Relaxed crystal structures

YVI5 (Cmcm), relaxed in r2SCAN+U+rVV10:
{"group": "Cmcm", "cell": {"a": 14.74, "b": 10.015, "c": 7.532}, "sites": [["Y", "4c", 0, 0.379, 0.25], ["V", "4a", 0, 0, 0], ["I", "4c", 0, 0.7916, 0.25], ["I", "8e", 0.3624, 0, 0], ["I", "8g", 0.1272, 0.1294, 0.25]]}

YVI5 (C2/m), relaxed in r2SCAN+U+rVV10:
{"group": "C2/m", "cell": {"a": 7.199, "b": 21.316, "c": 6.9, "beta": 88.97}, "sites": [["Y", "4g", 0, 0.4009, 0], ["V", "4g", 0, 0.1999, 0], ["I", "4i", 0.3319, 0, 0.2596], ["I", "8j", 0.8368, 0.107, 0.246], ["I", "8j", 0.3223, 0.2048, 0.2415]]}

YVI5 (P-3), relaxed in r2SCAN+U+rVV10:
{"group": "P-3", "cell": {"a": 7.291, "c": 34.285}, "sites": [["Y", "2d", "1/3", "2/3", -0.0001], ["Y", "2c", 0, 0, 0.205], ["Y", "2d", "1/3", "2/3", 0.7951], ["V", "2c", 0, 0, 0.4037], ["V", "2d", "1/3", "2/3", 0.4038], ["V", "2d", "1/3", "2/3", 0.5963], ["I", "6g", 0.3347, -0.0005, 0.0521], ["I", "6g", 0.6678, 0.6665, 0.2569], ["I", "6g", 0.9984, 0.6669, 0.1528], ["I", "6g", 0.3334, 0.0003, 0.4494], ["I", "6g", 0.6661, -0.0006, 0.358]]}

YVI5 (C2/m), relaxed in r2SCAN+U+rVV10:
{"group": "C2/m", "cell": {"a": 7.244, "b": 21.14, "c": 6.741, "beta": 88.51}, "sites": [["Y", "4h", 0, 0.3981, 0.5], ["V", "4g", 0, 0.1983, 0], ["I", "4i", 0.3307, 0, 0.2539], ["I", "8j", 0.8409, 0.102, 0.2411], ["I", "8j", 0.3221, 0.2055, 0.2397]]}

YVI5 (P-1), relaxed in r2SCAN+U+rVV10:
{"group": "P-1", "cell": {"a": 7.205, "b": 11.232, "c": 8.105, "alpha": 66.82, "beta": 63.08, "gamma": 71.52}, "sites": [["Y", "2i", 0.6025, 0.8014, -0.0022], ["V", "2i", 0.7987, 0.3991, 0.0013], ["I", "2i", 0.2332, 0.9457, 0.2598], ["I", "2i", 0.6284, 0.1648, 0.2483], ["I", "2i", 0.8509, 0.7387, 0.2422], ["I", "2i", 0.0197, 0.3619, 0.2428], ["I", "2i", 0.4322, 0.5427, 0.241]]}

YVI5 (C2/m), relaxed in r2SCAN+U+rVV10:
{"group": "C2/m", "cell": {"a": 7.25, "b": 106.209, "c": 6.895, "beta": 89.58}, "sites": [["Y", "4g", 0, 0.4797, 0], ["Y", "4g", 0, 0.0415, 0], ["Y", "4g", 0, 0.0821, 0], ["Y", "4g", 0, 0.3968, 0], ["Y", "4g", 0, 0.3566, 0], ["V", "4g", 0, 0.1635, 0], ["V", "4g", 0, 0.3169, 0], ["V", "4g", 0, 0.2023, 0], ["V", "4g", 0, 0.2785, 0], ["V", "4g", 0, 0.2407, 0], ["I", "4i", 0.3333, 0, 0.2531], ["I", "8j", 0.8343, 0.0211, 0.2546], ["I", "8j", 0.3343, 0.0407, 0.2547], ["I", "8j", 0.8333, 0.0618, 0.253], ["I", "8j", 0.3343, 0.0829, 0.2548], ["I", "8j", 0.8344, 0.1025, 0.2541], ["I", "8j", 0.3335, 0.1235, 0.256], ["I", "8j", 0.8371, 0.1449, 0.2464], ["I", "8j", 0.3236, 0.1645, 0.2445], ["I", "8j", 0.8297, 0.1831, 0.2305], ["I", "8j", 0.3308, 0.2023, 0.2327], ["I", "8j", 0.83, 0.2215, 0.2323], ["I", "8j", 0.328, 0.2404, 0.2369]]}

YVI5 (C2/m), relaxed in r2SCAN+U+rVV10:
{"group": "C2/m", "cell": {"a": 7.206, "b": 21.349, "c": 7.292, "beta": 71.52}, "sites": [["Y", "4g", 0, 0.4006, 0], ["V", "4g", 0, 0.2002, 0], ["I", "4i", 0.2598, 0, 0.2627], ["I", "8j", 0.763, 0.1075, 0.244], ["I", "8j", 0.2477, 0.2048, 0.2412]]}

YVI5 (P2/c), relaxed in r2SCAN+U+rVV10:
{"group": "P2/c", "cell": {"a": 6.894, "b": 21.264, "c": 7.233, "beta": 89.39}, "sites": [["Y", "2e", 0, 0.0528, 0.25], ["Y", "2e", 0, 0.2536, 0.25], ["V", "2e", 0, 0.6461, 0.25], ["V", "2e", 0, 0.4519, 0.25], ["I", "4g", 0.2544, 0.049, 0.5842], ["I", "4g", 0.2561, 0.1542, 0.0827], ["I", "4g", 0.2467, 0.2613, 0.5868], ["I", "4g", 0.2445, 0.359, 0.0732], ["I", "4g", 0.2305, 0.4519, 0.5798]]}

YVI5 (P2/c), relaxed in r2SCAN+U+rVV10:
{"group": "P2/c", "cell": {"a": 6.896, "b": 42.476, "c": 7.246, "beta": 90.44}, "sites": [["Y", "2e", 0, 0.0265, 0.25], ["Y", "2e", 0, 0.1281, 0.25], ["Y", "2e", 0, 0.7186, 0.25], ["Y", "2e", 0, 0.8191, 0.25], ["V", "2e", 0, 0.3316, 0.25], ["V", "2e", 0, 0.4288, 0.25], ["V", "2e", 0, 0.5231, 0.25], ["V", "2e", 0, 0.6194, 0.25], ["I", "4g", 0.2301, 0.3806, 0.4201], ["I", "4g", 0.2322, 0.4287, 0.9195], ["I", "4g", 0.2369, 0.476, 0.422], ["I", "4g", 0.2445, 0.3341, 0.9264], ["I", "4g", 0.2464, 0.2852, 0.4129], ["I", "4g", 0.2542, 0.1791, 0.4156], ["I", "4g", 0.2547, 0.0245, 0.9157], ["I", "4g", 0.253, 0.0773, 0.4168], ["I", "4g", 0.2548, 0.1301, 0.9157], ["I", "4g", 0.2559, 0.2316, 0.9166]]}
